Relaxed surfaces of Cu3SbS4 (I-42m)

Miller indices refer to the conventional cell with roughly a = 5.4 Å, c = 10.8 Å. A slab's termination, or an adsorbate's site, needn't be the most stable one. Unless it was free, the lattice is the bulk crystal's, which may come from another functional.

A (102) slab (15 Cu, 20 S and 5 Sb atoms), relaxed in RPBE:
40
Lattice="5.5015 0 0 0 15.5383 0 0 0 22.2621" pbc="T T F"
Sb 0.228 3.863 7.034
S 4.129 1.992 7.231
S 4.123 5.734 7.23
S 4.226 9.662 7.233
S 4.282 13.653 7.261
Cu 5.188 0.067 7.728
Cu 5.154 7.646 7.768
Cu 5.119 11.695 7.751
Cu 2.884 13.614 9.037
S 1.523 0.01 9.08
Cu 2.823 2.018 9.147
Cu 2.822 5.686 9.139
S 1.394 7.561 9.201
Sb 2.769 9.678 9.198
S 1.354 11.809 9.187
S 1.411 3.853 9.294
S 4.24 5.789 11.033
S 4.044 2.015 11.141
Cu 0.013 3.839 11.132
Cu 0.059 7.747 11.131
Cu 0.013 11.654 11.13
S 4.044 13.478 11.121
Sb 0.033 15.516 11.131
S 4.24 9.704 11.229
S 1.411 11.64 12.968
S 1.354 3.685 13.075
Sb 2.769 5.815 13.064
S 1.394 7.932 13.062
Cu 2.822 9.807 13.123
Cu 2.823 13.475 13.115
Cu 2.884 1.879 13.225
S 1.523 15.483 13.182
Cu 5.119 3.799 14.511
Cu 5.154 7.848 14.494
Cu 5.188 15.427 14.534
S 4.282 1.84 15.001
S 4.226 5.831 15.029
S 4.123 9.759 15.032
S 4.129 13.501 15.031
Sb 0.228 11.63 15.228
